Relaxed point defects in Ca2CuZn2As3 (P63/mmc)

Each is one defect in a periodic cell, named by the atoms that it adds and removes. Nearby atoms may have rearranged, and its site needn't be the most stable one. Unless it was free, the lattice is the bulk crystal's, which may come from another functional.

Zn in place of one As atom (As41Ca28Cu14Zn29, charge -3), relaxed in r2SCAN:
112
Lattice="8.3068 7.1939 0 10.3835 -3.597 0 2.0767 3.597 -21.8726" pbc="T T T"
Zn 8.33 4.811 -20.952
Zn 16.634 4.742 -20.95
Zn 10.359 8.401 -20.933
Zn 14.544 8.397 -20.947
Zn 12.502 4.606 -20.761
Zn 3.991 4.869 -20.765
Zn 10.52 1.294 -20.724
As 8.251 2.417 -20.23
As 6.247 5.95 -20.238
As 10.388 6.03 -20.249
As 14.586 6.024 -20.246
As 18.647 5.964 -20.231
As 12.458 9.544 -20.242
Zn 12.455 2.398 -19.825
Ca 12.443 -0.077 -18.467
Ca 10.307 3.637 -18.485
Ca 14.603 3.633 -18.468
Ca 8.295 7.184 -18.464
Ca 12.463 7.161 -18.453
Ca 6.179 3.596 -18.447
Ca 16.625 7.218 -18.443
Cu 12.444 2.404 -16.991
Cu 18.668 6.002 -16.45
As 6.224 1.196 -16.416
As 10.372 1.197 -16.379
Cu 4.137 2.396 -16.437
Cu 8.287 2.4 -16.444
As 4.151 4.786 -16.38
As 8.304 4.792 -16.407
As 12.459 4.799 -16.373
As 16.613 4.787 -16.416
Cu 6.215 5.984 -16.433
Cu 10.376 5.995 -16.447
Cu 14.52 6.002 -16.45
As 10.376 8.385 -16.408
Ca 8.304 -0.002 -14.477
Ca 12.451 0.059 -14.53
Ca 6.22 3.595 -14.469
Ca 10.437 3.561 -14.534
Ca 14.475 3.564 -14.531
Ca 8.299 7.189 -14.48
Ca 12.451 7.187 -14.471
As 4.145 2.395 -12.625
As 8.311 2.399 -12.629
As 12.46 2.393 -12.615
As 6.224 5.993 -12.628
As 10.38 5.986 -12.628
As 14.538 5.987 -12.628
As 18.693 5.99 -12.629
Zn 6.24 1.195 -11.885
Zn 10.393 1.189 -11.884
Zn 14.545 1.192 -11.879
Zn 8.316 4.793 -11.884
Zn 12.469 4.789 -11.884
Zn 16.625 4.787 -11.885
Zn 10.389 8.385 -11.886
Zn 10.375 -1.203 -10.036
Zn 4.14 2.391 -10.038
Zn 8.293 2.403 -10.041
Zn 12.446 2.397 -10.023
Zn 6.224 5.995 -10.039
Zn 10.37 6.003 -10.042
Zn 14.524 5.999 -10.038
As 2.075 1.198 -9.264
As 6.231 1.198 -9.266
As 10.38 1.197 -9.27
As 14.538 1.195 -9.268
As 8.308 4.795 -9.266
As 12.457 4.796 -9.27
As 16.612 4.795 -9.266
Ca 8.314 -0.003 -7.426
Ca 12.465 -0.002 -7.425
Ca 6.237 3.593 -7.429
Ca 10.391 3.594 -7.425
Ca 14.545 3.596 -7.426
Ca 8.314 7.191 -7.426
Ca 12.467 7.191 -7.424
As 10.387 -1.2 -5.499
As 4.159 2.398 -5.477
As 8.309 2.398 -5.48
As 12.467 2.398 -5.481
As 16.615 2.395 -5.477
As 10.386 5.992 -5.481
As 14.54 5.995 -5.477
Cu 2.093 1.191 -5.434
Cu 6.249 1.19 -5.436
Cu 10.4 1.196 -5.426
Cu 14.55 1.191 -5.438
Cu 8.323 4.79 -5.439
Cu 12.477 4.787 -5.437
Cu 16.628 4.787 -5.435
Ca 4.155 0.003 -3.432
Ca 8.348 -0.026 -3.426
Ca 12.446 -0.019 -3.431
Ca 6.241 3.594 -3.436
Ca 10.391 3.586 -3.431
Ca 14.562 3.595 -3.425
Ca 8.314 7.218 -3.43
As 8.346 -2.385 -1.682
As 2.051 1.209 -1.708
As 6.247 1.192 -1.687
As 10.391 1.163 -1.703
As 14.533 1.184 -1.687
As 8.305 4.807 -1.686
As 12.468 4.795 -1.7
Zn 6.269 -1.238 -0.919
Zn 4.104 2.347 -0.922
Zn 8.364 2.388 -0.929
Zn 12.402 2.381 -0.922
Zn 16.587 2.45 -0.916
Zn 10.389 6.045 -0.925
Zn 10.373 -1.197 -0.485

Zn in place of one As atom (As41Ca28Cu14Zn29, charge +2, atomic moments summing to 0.5 μB), relaxed in r2SCAN:
112
Lattice="8.3068 7.1939 0 10.3835 -3.597 0 2.0767 3.597 -21.8726" pbc="T T T"
Zn 10.397 1.202 -20.922
Zn 4.166 4.791 -20.922
Zn 8.322 4.791 -20.938
Zn 12.469 4.802 -20.935
Zn 16.627 4.796 -20.935
Zn 10.391 8.386 -20.921
Zn 14.549 8.381 -20.94
As 8.301 2.394 -20.213
As 12.465 2.408 -20.2
As 6.235 6 -20.204
As 10.386 5.991 -20.203
As 14.54 5.993 -20.212
As 18.688 5.996 -20.198
As 12.465 9.585 -20.203
Ca 12.453 0.002 -18.377
Ca 6.225 3.598 -18.376
Ca 10.373 3.597 -18.375
Ca 14.533 3.599 -18.374
Ca 8.299 7.195 -18.373
Ca 12.456 7.192 -18.373
Ca 16.605 7.196 -18.373
As 6.226 1.199 -16.401
As 10.379 1.198 -16.407
Cu 4.138 2.402 -16.407
Cu 8.292 2.405 -16.402
Cu 12.445 2.404 -16.41
As 4.149 4.795 -16.409
As 8.303 4.796 -16.402
As 12.456 4.796 -16.404
As 16.61 4.795 -16.401
Cu 6.215 5.998 -16.403
Cu 10.368 5.999 -16.404
Cu 14.521 5.999 -16.403
Cu 18.677 5.999 -16.402
As 10.38 8.392 -16.404
Ca 8.295 -0.001 -14.433
Ca 12.454 0.004 -14.437
Ca 6.222 3.596 -14.434
Ca 10.379 3.596 -14.435
Ca 14.527 3.599 -14.435
Ca 8.298 7.194 -14.433
Ca 12.454 7.195 -14.431
As 4.152 2.403 -12.602
As 8.313 2.396 -12.604
As 12.462 2.398 -12.597
As 6.225 5.992 -12.61
As 10.39 5.989 -12.605
As 14.529 5.99 -12.594
As 18.689 5.999 -12.611
Zn 6.24 1.196 -11.879
Zn 10.401 1.196 -11.874
Zn 14.542 1.2 -11.872
Zn 8.318 4.796 -11.887
Zn 12.471 4.783 -11.862
Zn 16.625 4.793 -11.884
Zn 10.388 8.389 -11.888
Zn 10.389 -1.185 -10.042
Zn 4.144 2.401 -10.035
Zn 8.305 2.394 -10.036
Zn 12.45 2.398 -10.02
Zn 6.21 6 -10.044
Zn 10.389 5.976 -10.039
Zn 14.522 5.995 -10.02
As 2.078 1.183 -9.281
As 6.232 1.2 -9.266
As 8.294 4.8 -9.282
As 16.63 4.805 -9.28
As 10.4 1.206 -9.229
As 14.528 1.206 -9.229
As 12.465 4.775 -9.212
Ca 12.477 -0.088 -7.507
Ca 8.307 0 -7.509
Ca 6.238 3.587 -7.505
Ca 10.303 3.64 -7.508
Ca 14.636 3.633 -7.504
Ca 8.318 7.188 -7.508
Ca 12.465 7.201 -7.508
As 10.42 -1.179 -5.468
Cu 2.083 1.189 -5.469
Cu 6.207 1.166 -5.468
Cu 10.342 1.203 -5.468
Cu 14.569 1.199 -5.468
As 4.15 2.384 -5.468
As 8.288 2.378 -5.468
Zn 12.479 2.397 -5.469
As 16.638 2.434 -5.468
Cu 8.289 4.786 -5.468
Cu 16.661 4.825 -5.468
Cu 12.453 4.856 -5.468
As 10.371 5.988 -5.468
As 14.56 5.96 -5.468
Ca 12.478 -0.088 -3.43
Ca 4.156 0.008 -3.427
Ca 8.308 -0.001 -3.429
Ca 6.237 3.588 -3.431
Ca 10.302 3.643 -3.429
Ca 14.635 3.632 -3.431
Ca 8.319 7.188 -3.427
As 8.327 -2.389 -1.656
As 2.079 1.187 -1.655
As 6.231 1.198 -1.671
As 10.4 1.209 -1.711
As 14.527 1.206 -1.705
As 8.292 4.798 -1.654
As 12.46 4.78 -1.72
Zn 6.219 -1.205 -0.917
Zn 10.39 -1.178 -0.895
Zn 4.146 2.402 -0.898
Zn 8.307 2.391 -0.903
Zn 12.448 2.402 -0.914
Zn 16.595 2.405 -0.892
Zn 10.38 5.981 -0.897

Zn in place of one As atom (As41Ca28Cu14Zn29, charge -2, atomic moments summing to 0.5 μB), relaxed in r2SCAN:
112
Lattice="8.3068 7.1939 0 10.3835 -3.597 0 2.0767 3.597 -21.8726" pbc="T T T"
Zn 8.316 4.804 -20.962
Zn 16.63 4.788 -20.951
Zn 10.369 8.42 -20.95
Zn 14.519 8.353 -20.971
Zn 10.46 1.344 -20.85
Zn 12.41 4.636 -20.865
Zn 4.004 4.884 -20.767
As 8.245 2.395 -20.228
As 6.258 5.987 -20.236
As 10.367 6.031 -20.236
As 14.531 5.968 -20.237
As 18.671 6.036 -20.231
As 12.47 9.561 -20.239
Zn 12.449 2.396 -19.818
Ca 12.472 -0.1 -18.422
Ca 6.185 3.603 -18.42
Ca 14.626 3.617 -18.425
Ca 10.263 3.656 -18.437
Ca 8.297 7.202 -18.427
Ca 12.456 7.167 -18.425
Ca 16.612 7.21 -18.417
Cu 12.429 2.408 -17.051
As 6.222 1.195 -16.409
As 10.369 1.201 -16.383
Cu 4.141 2.397 -16.412
Cu 8.281 2.402 -16.417
As 4.146 4.789 -16.378
As 8.299 4.798 -16.396
As 12.454 4.795 -16.386
As 16.615 4.79 -16.408
Cu 6.213 5.985 -16.408
Cu 10.373 6 -16.42
Cu 14.517 5.999 -16.434
Cu 18.668 6.006 -16.426
As 10.376 8.387 -16.398
Ca 8.302 0.001 -14.458
Ca 12.45 0.064 -14.511
Ca 10.437 3.561 -14.514
Ca 14.473 3.566 -14.513
Ca 8.298 7.193 -14.455
Ca 12.451 7.186 -14.451
Ca 6.216 3.597 -14.446
As 4.144 2.398 -12.622
As 8.311 2.4 -12.625
As 12.461 2.395 -12.608
As 6.224 5.995 -12.622
As 10.383 5.987 -12.622
As 14.538 5.988 -12.624
As 18.694 5.993 -12.624
Zn 6.239 1.196 -11.881
Zn 10.394 1.191 -11.877
Zn 14.546 1.193 -11.87
Zn 8.318 4.794 -11.879
Zn 12.473 4.791 -11.873
Zn 16.625 4.791 -11.879
Zn 10.39 8.386 -11.879
Zn 10.379 -1.201 -10.028
Zn 4.144 2.39 -10.032
Zn 8.297 2.403 -10.036
Zn 12.45 2.397 -10.012
Zn 6.226 5.995 -10.032
Zn 10.378 6.001 -10.031
Zn 14.527 5.999 -10.028
As 2.079 1.197 -9.26
As 6.236 1.199 -9.264
As 10.384 1.197 -9.264
As 14.542 1.194 -9.262
As 8.312 4.796 -9.262
As 12.463 4.795 -9.262
As 16.616 4.795 -9.263
Ca 8.318 -0.002 -7.431
Ca 12.473 -0.003 -7.429
Ca 6.243 3.593 -7.431
Ca 10.396 3.596 -7.428
Ca 14.551 3.594 -7.429
Ca 8.32 7.19 -7.429
Ca 12.474 7.192 -7.426
As 10.392 -1.199 -5.488
As 4.165 2.4 -5.47
As 8.316 2.398 -5.469
As 12.471 2.398 -5.469
As 16.622 2.398 -5.461
As 10.392 5.993 -5.472
As 14.547 5.994 -5.465
Cu 2.1 1.193 -5.444
Cu 6.254 1.191 -5.443
Cu 10.407 1.194 -5.442
Cu 14.556 1.192 -5.443
Cu 8.328 4.791 -5.444
Cu 12.483 4.787 -5.443
Cu 16.635 4.788 -5.447
Ca 6.245 3.594 -3.451
Ca 10.393 3.587 -3.452
Ca 4.158 0.007 -3.449
Ca 8.346 -0.019 -3.444
Ca 12.455 -0.018 -3.444
Ca 14.566 3.596 -3.444
Ca 8.327 7.221 -3.444
As 8.354 -2.376 -1.654
As 2.067 1.212 -1.705
As 6.248 1.193 -1.687
As 10.392 1.17 -1.679
As 14.544 1.19 -1.681
As 8.316 4.807 -1.686
As 12.466 4.792 -1.702
Zn 6.244 -1.224 -0.932
Zn 4.117 2.359 -0.923
Zn 8.342 2.403 -0.932
Zn 12.426 2.386 -0.935
Zn 16.601 2.434 -0.93
Zn 10.393 6.049 -0.927
Zn 10.413 -1.197 -0.519

Zn in place of one Cu atom (As96Ca64Cu31Zn65, charge +1), relaxed in r2SCAN:
256
Lattice="16.6137 0 0 8.3068 14.3879 0 0 0 21.8726" pbc="T T T"
Zn 2.075 1.2 0.93
Zn 6.238 1.194 0.903
Zn 10.374 1.196 0.906
Zn 14.535 1.2 0.93
Zn 4.157 4.799 0.901
Zn 8.305 4.797 0.914
Zn 12.454 4.8 0.902
Zn 16.611 4.797 0.93
Zn 6.229 8.393 0.914
Zn 10.382 8.393 0.913
Zn 14.535 8.403 0.904
Zn 18.689 8.403 0.905
Zn 8.308 11.984 0.901
Zn 12.469 11.984 0.902
Zn 16.614 11.991 0.908
Zn 20.759 11.986 0.907
As 4.165 2.397 1.669
As 8.307 2.398 1.671
As 12.45 2.398 1.67
As 16.614 2.401 1.724
As 6.23 5.997 1.673
As 10.384 5.997 1.672
As 14.535 6.009 1.67
As 18.694 6.008 1.669
As 8.307 9.594 1.672
As 12.463 9.595 1.671
As 16.615 9.6 1.667
As 20.766 9.595 1.671
As 10.394 13.183 1.67
As 14.543 13.188 1.666
As 18.688 13.189 1.668
As 22.838 13.184 1.67
Ca 2.129 3.629 3.439
Ca 14.48 3.63 3.439
Ca 8.306 14.325 3.439
Ca 8.305 0 3.484
Ca 6.236 3.599 3.481
Ca 10.372 3.599 3.481
Ca 8.304 7.195 3.483
Ca 12.451 7.202 3.48
Ca 16.612 7.219 3.464
Ca 20.77 7.202 3.481
Ca 6.225 10.783 3.481
Ca 10.384 10.783 3.48
Ca 14.537 10.793 3.483
Ca 18.687 10.793 3.483
Ca 12.48 14.377 3.464
Ca 20.746 14.378 3.465
As 2.09 1.188 5.468
As 6.219 1.198 5.468
As 10.385 1.199 5.468
As 14.517 1.192 5.468
Cu 4.153 2.409 5.468
Cu 8.303 2.398 5.468
Cu 12.453 2.41 5.468
Zn 16.613 2.401 5.468
As 4.152 4.799 5.468
As 8.302 4.797 5.468
As 12.453 4.801 5.468
As 16.607 4.819 5.468
Cu 6.229 5.998 5.468
Cu 10.377 5.998 5.468
Cu 14.522 5.999 5.468
Cu 18.697 5.995 5.468
As 6.223 8.395 5.468
As 10.38 8.395 5.468
As 14.537 8.392 5.468
As 18.681 8.391 5.468
Cu 8.303 9.59 5.468
Cu 12.458 9.595 5.468
Cu 16.611 9.596 5.468
Cu 20.761 9.595 5.468
As 8.302 11.987 5.468
As 12.455 11.997 5.468
As 16.61 11.992 5.468
As 20.764 11.998 5.468
Cu 10.376 13.18 5.468
Cu 14.536 13.189 5.468
Cu 18.686 13.19 5.468
Cu 22.847 13.182 5.469
Ca 8.305 0 7.453
Ca 2.129 3.629 7.498
Ca 6.235 3.599 7.455
Ca 10.372 3.599 7.455
Ca 14.48 3.63 7.497
Ca 8.304 7.195 7.454
Ca 12.451 7.202 7.456
Ca 16.612 7.219 7.472
Ca 20.769 7.202 7.455
Ca 6.225 10.784 7.456
Ca 10.384 10.783 7.456
Ca 14.537 10.793 7.454
Ca 18.687 10.793 7.453
Ca 8.306 14.325 7.498
Ca 12.48 14.377 7.472
Ca 20.746 14.378 7.471
As 16.614 2.401 9.213
As 4.165 2.397 9.267
As 8.307 2.398 9.265
As 12.45 2.398 9.266
As 6.23 5.997 9.264
As 10.384 5.997 9.264
As 14.535 6.009 9.266
As 18.694 6.008 9.267
As 8.308 9.594 9.264
As 12.463 9.595 9.266
As 16.615 9.6 9.27
As 20.766 9.595 9.265
As 10.394 13.183 9.267
As 14.543 13.188 9.27
As 18.688 13.189 9.269
As 22.838 13.184 9.267
Zn 2.075 1.199 10.006
Zn 6.238 1.194 10.033
Zn 10.374 1.196 10.03
Zn 14.535 1.2 10.006
Zn 4.157 4.799 10.035
Zn 8.305 4.797 10.022
Zn 12.454 4.8 10.035
Zn 16.611 4.797 10.006
Zn 6.229 8.393 10.022
Zn 10.382 8.393 10.023
Zn 14.535 8.403 10.033
Zn 18.689 8.403 10.032
Zn 8.308 11.984 10.036
Zn 12.469 11.984 10.034
Zn 16.614 11.991 10.028
Zn 20.759 11.986 10.03
Zn 16.613 2.401 11.838
Zn 4.157 2.399 11.872
Zn 8.309 2.401 11.871
Zn 12.461 2.399 11.872
Zn 6.234 5.997 11.869
Zn 10.384 5.997 11.87
Zn 14.539 5.998 11.872
Zn 18.694 5.997 11.872
Zn 8.309 9.592 11.87
Zn 12.461 9.593 11.872
Zn 16.617 9.593 11.874
Zn 20.771 9.592 11.871
Zn 10.387 13.19 11.873
Zn 14.54 13.19 11.875
Zn 18.693 13.19 11.873
Zn 22.846 13.189 11.872
As 2.07 1.203 12.598
As 6.23 1.2 12.621
As 10.383 1.199 12.62
As 14.542 1.203 12.599
As 4.154 4.797 12.62
As 8.307 4.797 12.617
As 12.46 4.796 12.619
As 16.614 4.791 12.598
As 6.231 8.393 12.617
As 10.383 8.393 12.617
As 14.537 8.393 12.621
As 18.691 8.393 12.621
As 8.307 11.99 12.62
As 12.46 11.99 12.621
As 16.614 11.99 12.62
As 20.768 11.99 12.62
Ca 0.003 0.006 14.425
Ca 4.153 0.005 14.426
Ca 8.31 0.002 14.43
Ca 12.466 0.004 14.426
Ca 2.077 3.598 14.425
Ca 6.234 3.6 14.43
Ca 10.385 3.6 14.429
Ca 14.542 3.598 14.425
Ca 4.158 7.197 14.429
Ca 8.309 7.196 14.428
Ca 12.462 7.197 14.43
Ca 16.617 7.192 14.426
Ca 6.233 10.792 14.429
Ca 10.386 10.792 14.43
Ca 14.54 10.794 14.431
Ca 18.694 10.793 14.43
Cu 2.079 1.202 16.404
Cu 6.232 1.202 16.404
Cu 10.389 1.202 16.404
Cu 14.542 1.202 16.404
As 4.156 2.4 16.404
As 8.312 2.4 16.404
As 12.467 2.4 16.404
As 16.618 2.401 16.404
Cu 4.156 4.797 16.404
Cu 8.31 4.799 16.404
Cu 12.465 4.798 16.404
Cu 16.617 4.797 16.404
As 6.234 5.997 16.404
As 10.389 5.997 16.404
As 14.543 5.996 16.404
As 18.694 5.996 16.404
Cu 6.234 8.395 16.404
Cu 10.387 8.395 16.404
Cu 14.541 8.394 16.404
Cu 18.694 8.394 16.404
As 8.312 9.595 16.404
As 12.466 9.594 16.404
As 16.619 9.593 16.404
As 20.772 9.594 16.404
Cu 8.311 11.993 16.404
Cu 12.463 11.993 16.404
Cu 16.617 11.992 16.404
Cu 20.772 11.993 16.404
As 10.388 13.194 16.404
As 14.541 13.192 16.404
As 18.697 13.192 16.404
As 22.85 13.193 16.404
Ca 0.003 0.006 18.384
Ca 4.153 0.005 18.383
Ca 8.31 0.002 18.378
Ca 12.466 0.004 18.383
Ca 2.077 3.598 18.384
Ca 6.234 3.6 18.379
Ca 10.385 3.6 18.379
Ca 14.542 3.598 18.384
Ca 4.158 7.197 18.379
Ca 8.309 7.196 18.38
Ca 12.462 7.197 18.379
Ca 16.617 7.192 18.383
Ca 6.233 10.792 18.379
Ca 10.386 10.792 18.379
Ca 14.54 10.794 18.378
Ca 18.694 10.793 18.379
As 2.07 1.203 20.211
As 6.23 1.2 20.188
As 10.383 1.2 20.189
As 14.542 1.203 20.21
As 4.154 4.797 20.189
As 8.307 4.797 20.192
As 12.46 4.796 20.19
As 16.613 4.791 20.21
As 6.231 8.393 20.192
As 10.383 8.393 20.192
As 14.537 8.394 20.188
As 18.691 8.393 20.188
As 8.307 11.99 20.189
As 12.46 11.991 20.188
As 16.614 11.991 20.189
As 20.768 11.99 20.189
Zn 4.157 2.4 20.936
Zn 8.309 2.401 20.938
Zn 12.461 2.399 20.937
Zn 6.234 5.997 20.939
Zn 10.384 5.997 20.939
Zn 14.539 5.998 20.936
Zn 18.694 5.997 20.937
Zn 8.309 9.592 20.939
Zn 12.461 9.593 20.937
Zn 16.617 9.594 20.935
Zn 20.771 9.592 20.938
Zn 10.387 13.19 20.936
Zn 14.54 13.19 20.934
Zn 18.694 13.19 20.935
Zn 22.846 13.189 20.937
Zn 16.613 2.401 20.971

One Cu vacancy (As96Ca64Cu31Zn64, charge -1), relaxed in r2SCAN:
255
Lattice="16.6137 0 0 8.3068 14.3879 0 0 0 21.8726" pbc="T T T"
Zn 2.075 1.199 0.937
Zn 6.222 1.2 0.936
Zn 10.387 1.2 0.937
Zn 14.533 1.199 0.937
Zn 4.145 4.793 0.94
Zn 8.305 4.795 0.931
Zn 12.464 4.793 0.94
Zn 16.611 4.798 0.937
Zn 6.227 8.394 0.931
Zn 10.382 8.394 0.931
Zn 14.536 8.387 0.936
Zn 18.687 8.388 0.936
Zn 8.304 11.997 0.941
Zn 12.453 11.994 0.937
Zn 16.61 11.989 0.933
Zn 20.768 11.994 0.936
As 4.147 2.402 1.691
As 8.307 2.401 1.678
As 12.467 2.403 1.691
As 16.613 2.4 1.67
As 6.23 5.996 1.678
As 10.384 5.997 1.678
As 14.538 5.989 1.691
As 18.689 5.99 1.69
As 8.307 9.594 1.679
As 12.459 9.593 1.679
As 16.613 9.591 1.681
As 20.768 9.593 1.678
As 10.377 13.195 1.691
As 14.535 13.191 1.681
As 18.69 13.191 1.68
As 22.848 13.195 1.69
Ca 4.139 0.006 3.513
Ca 8.303 0.002 3.49
Ca 12.467 0.006 3.513
Ca 6.22 3.597 3.494
Ca 10.386 3.596 3.494
Ca 8.304 7.195 3.49
Ca 12.463 7.189 3.494
Ca 16.61 7.18 3.514
Ca 20.759 7.189 3.494
Ca 10.378 10.799 3.494
Ca 14.531 10.79 3.492
Ca 18.688 10.79 3.491
Ca 22.843 10.799 3.494
Ca 16.61 0.072 3.56
Ca 14.597 3.561 3.561
Ca 18.629 3.564 3.556
As 2.082 1.198 5.467
As 6.238 1.203 5.467
As 10.361 1.201 5.467
As 14.517 1.19 5.467
Cu 4.16 2.391 5.468
Cu 8.302 2.403 5.468
Cu 12.444 2.39 5.468
As 4.147 4.797 5.467
As 8.301 4.798 5.467
As 12.457 4.794 5.467
As 16.612 4.804 5.467
Cu 6.225 5.996 5.468
Cu 10.382 5.995 5.468
Cu 14.537 6.007 5.467
Cu 18.683 6.01 5.468
As 6.226 8.395 5.467
As 10.377 8.393 5.467
As 14.522 8.404 5.467
As 18.693 8.405 5.467
Cu 8.303 9.596 5.468
Cu 12.452 9.591 5.468
Cu 16.609 9.592 5.468
Cu 20.766 9.59 5.468
As 8.301 11.994 5.467
As 12.46 11.978 5.467
As 16.607 11.991 5.467
As 20.756 11.975 5.467
Cu 10.391 13.188 5.468
Cu 14.532 13.191 5.468
Cu 18.687 13.19 5.468
Cu 22.825 13.185 5.468
Ca 4.139 0.006 7.422
Ca 8.303 0.002 7.444
Ca 12.467 0.006 7.422
Ca 16.61 0.073 7.375
Ca 6.22 3.597 7.44
Ca 10.386 3.596 7.441
Ca 14.597 3.561 7.374
Ca 18.628 3.564 7.378
Ca 8.304 7.194 7.444
Ca 12.463 7.189 7.44
Ca 16.61 7.18 7.421
Ca 20.759 7.189 7.44
Ca 10.378 10.799 7.44
Ca 14.531 10.79 7.443
Ca 18.688 10.79 7.444
Ca 22.842 10.799 7.44
As 4.147 2.402 9.244
As 12.467 2.403 9.244
As 14.538 5.989 9.243
As 18.689 5.99 9.244
As 10.377 13.196 9.244
As 22.849 13.195 9.244
As 8.307 2.401 9.256
As 16.613 2.401 9.265
As 6.23 5.996 9.255
As 10.384 5.997 9.255
As 8.307 9.594 9.255
As 12.459 9.593 9.255
As 16.612 9.591 9.253
As 20.768 9.593 9.255
As 14.535 13.191 9.253
As 18.69 13.191 9.253
Zn 2.075 1.199 9.999
Zn 6.222 1.2 9.999
Zn 10.387 1.2 9.998
Zn 14.534 1.199 9.999
Zn 4.145 4.793 9.995
Zn 8.305 4.795 10.003
Zn 12.464 4.793 9.995
Zn 16.611 4.798 9.999
Zn 6.227 8.394 10.003
Zn 10.382 8.394 10.003
Zn 14.536 8.387 9.999
Zn 18.687 8.388 9.998
Zn 8.304 11.997 9.994
Zn 12.453 11.994 9.998
Zn 16.61 11.989 10.002
Zn 20.768 11.994 9.999
Zn 4.15 2.401 11.831
Zn 8.306 2.398 11.848
Zn 12.459 2.401 11.831
Zn 6.228 5.996 11.848
Zn 10.385 5.997 11.849
Zn 14.536 5.997 11.832
Zn 18.689 5.997 11.831
Zn 8.306 9.596 11.849
Zn 12.462 9.595 11.848
Zn 16.614 9.594 11.848
Zn 20.765 9.595 11.848
Zn 10.38 13.193 11.831
Zn 14.536 13.191 11.848
Zn 18.689 13.191 11.849
Zn 22.842 13.193 11.832
Zn 16.614 2.4 11.859
As 2.076 1.199 12.61
As 6.226 1.2 12.607
As 10.383 1.2 12.608
As 14.532 1.199 12.609
As 4.15 4.796 12.607
As 8.305 4.797 12.61
As 12.459 4.796 12.608
As 16.611 4.799 12.609
As 6.228 8.394 12.61
As 10.382 8.394 12.61
As 14.535 8.392 12.608
As 18.688 8.392 12.608
As 8.303 11.992 12.606
As 12.455 11.992 12.607
As 16.611 11.99 12.611
As 20.765 11.992 12.608
Ca 0.001 0 14.418
Ca 4.155 0.002 14.419
Ca 8.308 0.002 14.419
Ca 12.462 0.002 14.419
Ca 2.08 3.6 14.418
Ca 6.231 3.598 14.418
Ca 10.387 3.598 14.418
Ca 14.538 3.6 14.418
Ca 4.154 7.194 14.418
Ca 8.309 7.196 14.42
Ca 12.464 7.195 14.418
Ca 16.615 7.195 14.419
Ca 6.232 10.794 14.418
Ca 10.385 10.795 14.418
Ca 14.538 10.792 14.418
Ca 18.692 10.792 14.419
Cu 2.08 1.2 16.404
Cu 6.234 1.2 16.404
Cu 10.387 1.2 16.404
Cu 14.541 1.2 16.404
As 4.158 2.399 16.403
As 8.311 2.399 16.403
As 12.465 2.399 16.403
As 16.618 2.399 16.403
Cu 4.157 4.797 16.404
Cu 8.311 4.796 16.404
Cu 12.464 4.797 16.404
Cu 16.617 4.797 16.404
As 6.235 5.996 16.403
As 10.388 5.997 16.403
As 14.542 5.997 16.403
As 18.695 5.996 16.403
Cu 6.233 8.394 16.404
Cu 10.387 8.394 16.404
Cu 14.54 8.394 16.404
Cu 18.693 8.394 16.404
As 8.311 9.593 16.403
As 12.465 9.593 16.403
As 16.618 9.593 16.403
As 20.771 9.593 16.403
Cu 8.31 11.991 16.404
Cu 12.463 11.991 16.404
Cu 16.617 11.991 16.404
Cu 20.77 11.991 16.404
As 10.388 13.19 16.403
As 14.541 13.19 16.403
As 18.695 13.19 16.403
As 22.848 13.19 16.403
Ca 0.002 0 18.389
Ca 4.155 0.002 18.388
Ca 8.309 0.002 18.388
Ca 12.463 0.002 18.388
Ca 2.08 3.6 18.389
Ca 6.231 3.598 18.388
Ca 10.388 3.598 18.388
Ca 14.538 3.6 18.389
Ca 4.154 7.194 18.388
Ca 8.309 7.196 18.386
Ca 12.464 7.195 18.388
Ca 16.615 7.195 18.388
Ca 6.232 10.795 18.388
Ca 10.385 10.795 18.389
Ca 14.538 10.792 18.388
Ca 18.693 10.792 18.388
As 2.077 1.198 20.198
As 6.226 1.2 20.199
As 10.384 1.2 20.199
As 14.532 1.199 20.198
As 4.15 4.796 20.2
As 8.306 4.796 20.196
As 12.46 4.796 20.199
As 16.611 4.799 20.198
As 6.228 8.394 20.197
As 10.382 8.394 20.197
As 14.536 8.392 20.199
As 18.688 8.392 20.199
As 8.304 11.992 20.201
As 12.456 11.992 20.2
As 16.611 11.99 20.196
As 20.766 11.992 20.199
Zn 16.614 2.4 20.948
Zn 4.151 2.401 20.975
Zn 8.307 2.398 20.956
Zn 12.46 2.401 20.975
Zn 6.229 5.996 20.956
Zn 10.386 5.996 20.955
Zn 14.536 5.997 20.975
Zn 18.689 5.997 20.974
Zn 8.307 9.596 20.956
Zn 12.462 9.595 20.956
Zn 16.614 9.594 20.956
Zn 20.765 9.595 20.956
Zn 10.38 13.192 20.975
Zn 14.537 13.191 20.957
Zn 18.69 13.19 20.956
Zn 22.842 13.192 20.975
